Relaxed structures from a DFT study of one Sb atom on free-standing monolayer h-BN with a four-atom hole (one N and its three neighbours)

They can include metastable forms and reference structures, such as a clean host or a free molecule. Learned potentials proposed many of the starting structures, and made any amorphous part.

A slab (B33N35Sb, net moment 1 μB), relaxed in r2SCAN+rVV10:
69
Lattice="14.9964 0 0 -7.4982 12.9873 0 0 0 14" pbc="T T F"
N 4.918 12.955 6.433
N 9.989 0.001 6.522
B 11.234 0.746 6.527
B 8.742 0.725 6.563
N 8.726 2.168 6.587
N 11.21 2.178 6.573
B 9.965 2.899 6.587
N 9.973 4.34 6.628
N 12.47 4.341 6.644
B -1.269 5.049 6.64
B 11.22 5.063 6.631
N -1.252 6.483 6.59
N 1.25 6.473 6.637
N 11.233 6.502 6.634
B -2.501 7.202 6.607
B 0.003 7.198 6.594
N -2.481 8.634 6.623
N 0.014 8.64 6.575
N 2.507 8.647 6.634
B -1.234 9.36 6.608
B 1.261 9.367 6.587
N -1.217 10.803 6.645
N 1.266 10.812 6.566
B 0.02 11.534 6.601
B 2.507 11.545 6.568
N 0.008 12.979 6.613
B 6.26 0.71 6.724
N 6.237 2.155 6.742
B 7.479 2.888 6.67
B 12.443 2.891 6.688
N -0.022 4.33 6.692
N 7.481 4.33 6.698
B 1.242 5.029 6.694
B 6.233 5.048 6.749
B 8.726 5.064 6.676
N 3.739 6.47 6.729
N 8.734 6.504 6.717
B 2.5 7.2 6.667
B 9.982 7.236 6.7
B -3.727 9.345 6.733
B 3.756 9.375 6.7
N 3.753 10.826 6.65
B 5.028 11.57 6.749
B -0.027 2.889 6.808
B 4.982 2.867 6.812
N 2.479 4.284 6.755
N 4.983 4.311 6.774
B 3.73 5.022 6.754
N 6.241 6.492 6.779
B 4.989 7.201 6.775
B 7.491 7.234 6.782
N 4.99 8.644 6.808
N -5.003 8.674 6.765
N -3.671 10.767 6.844
B -2.453 11.518 6.784
N -2.467 12.965 6.841
N 1.179 2.139 6.92
N 3.732 2.131 6.927
N -1.308 2.279 6.949
B 2.465 2.829 6.859
N 7.501 8.676 6.86
B 6.251 9.371 6.924
B 8.74 9.451 6.874
B 3.788 0.689 7.027
N -6.191 10.874 6.982
B -4.901 11.451 7.037
N 6.12 10.769 7.126
N -4.859 12.873 7.289
Sb 0.721 0.212 7.567

A slab (B33N35Sb, net moment 1 μB), relaxed in r2SCAN+rVV10:
69
Lattice="14.9964 0 0 -7.4982 12.9873 0 0 0 14" pbc="T T F"
N 1.267 2.252 6.45
B 2.532 2.888 6.539
N 2.51 4.338 6.52
B 3.761 5.056 6.546
N 7.518 0.012 6.628
B 6.279 0.743 6.638
N 3.784 2.192 6.591
N 6.275 2.184 6.628
B 5.031 2.91 6.589
N 5.018 4.348 6.571
B 1.252 5.046 6.566
B 6.265 5.07 6.643
N -1.257 6.496 6.637
N 1.238 6.488 6.552
N 3.744 6.494 6.576
B -0.01 7.215 6.58
B 2.487 7.206 6.568
N 2.473 8.643 6.601
N -2.51 8.672 6.646
N -0.016 8.658 6.565
B -1.259 9.389 6.598
B 1.231 9.38 6.579
N -1.251 10.834 6.598
N 1.226 10.823 6.594
B -0.004 11.556 6.6
N 5.029 0.02 6.667
N 10.019 0 6.732
B 8.779 0.729 6.681
B 3.787 0.768 6.715
N 8.77 2.175 6.7
B 7.526 2.902 6.663
N 0.006 4.327 6.657
N 7.514 4.348 6.676
B -1.252 5.051 6.704
B 8.759 5.069 6.727
N -3.758 6.518 6.725
N 6.253 6.512 6.7
N 8.747 6.52 6.749
B -2.506 7.226 6.67
B 4.99 7.215 6.676
B 9.989 7.249 6.742
N -5.02 8.702 6.75
B -3.756 9.4 6.704
B 3.711 9.358 6.724
N -3.729 10.845 6.713
B 2.465 11.547 6.69
B -2.484 11.565 6.66
B 11.319 0.697 6.844
N 11.266 2.157 6.843
B 0.012 2.852 6.76
B 10.023 2.887 6.765
N -2.501 4.348 6.807
N 10.006 4.341 6.764
B 11.246 5.069 6.768
B 7.497 7.243 6.775
N 4.971 8.646 6.778
B 8.723 9.441 6.843
N 3.67 10.788 6.781
B -4.973 11.569 6.827
B 12.493 2.892 6.92
N 7.484 8.693 6.887
N -6.227 10.899 6.92
N 5.021 12.917 6.943
B 6.208 9.367 6.971
B 4.876 11.511 6.979
N -4.863 12.983 6.984
N -1.23 2.307 7.132
N 6.086 10.763 7.229
Sb 7.322 12.257 7.551

A slab (B33N35Sb, net moment 1 μB), relaxed in r2SCAN+rVV10:
69
Lattice="14.9964 0 0 -7.4982 12.9873 0 0 0 14" pbc="T T F"
Sb 7.348 12.285 6.423
N 6.1 10.773 6.559
B 6.221 9.368 6.791
B 4.881 11.513 6.809
N 4.978 8.642 6.932
N 7.496 8.693 6.916
N 5.023 12.918 6.902
N 6.26 6.507 7.038
B 4.996 7.209 7.03
B 7.505 7.24 7.024
B 3.716 9.352 6.994
B 8.732 9.44 7.044
N 3.673 10.783 6.966
N -6.219 10.899 7.03
B 11.323 0.691 7.077
N 1.281 2.256 7.056
N 7.519 4.341 7.147
B 3.767 5.05 7.148
B 6.271 5.064 7.113
N 3.75 6.488 7.111
N 8.752 6.515 7.118
N 2.477 8.636 7.124
B 2.468 11.539 7.113
N 2.524 12.979 7.131
B 8.783 0.72 7.206
N 11.27 2.146 7.195
N 8.773 2.167 7.191
B 2.544 2.881 7.196
B 5.039 2.903 7.227
B 7.53 2.895 7.198
B 10.027 2.879 7.194
N 2.517 4.331 7.186
N 5.024 4.341 7.151
N 10.01 4.333 7.209
B 1.258 5.041 7.232
B 8.765 5.064 7.157
N 1.246 6.482 7.228
B 2.492 7.199 7.154
B 9.994 7.243 7.184
N -5.016 8.696 7.191
B 1.237 9.372 7.212
N 1.231 10.814 7.222
N 7.523 0.004 7.281
B 6.285 0.736 7.312
N 3.793 2.184 7.268
N 6.281 2.177 7.252
B 0.014 2.848 7.324
B 12.494 2.872 7.346
N -2.499 4.334 7.32
N 0.012 4.323 7.291
B -1.248 5.043 7.308
B 11.251 5.06 7.258
N -3.755 6.51 7.251
N -1.252 6.49 7.297
B -2.502 7.22 7.292
B -0.004 7.208 7.272
N -2.507 8.666 7.321
N -0.01 8.652 7.283
B -3.755 9.394 7.297
B -1.253 9.382 7.327
B 0.001 11.548 7.295
B -4.982 11.564 7.286
N 5.036 0.013 7.381
B 3.792 0.759 7.372
N -3.73 10.839 7.358
N -1.245 10.826 7.353
B -2.48 11.558 7.382
N -4.873 12.965 7.523
N -1.24 2.271 7.577
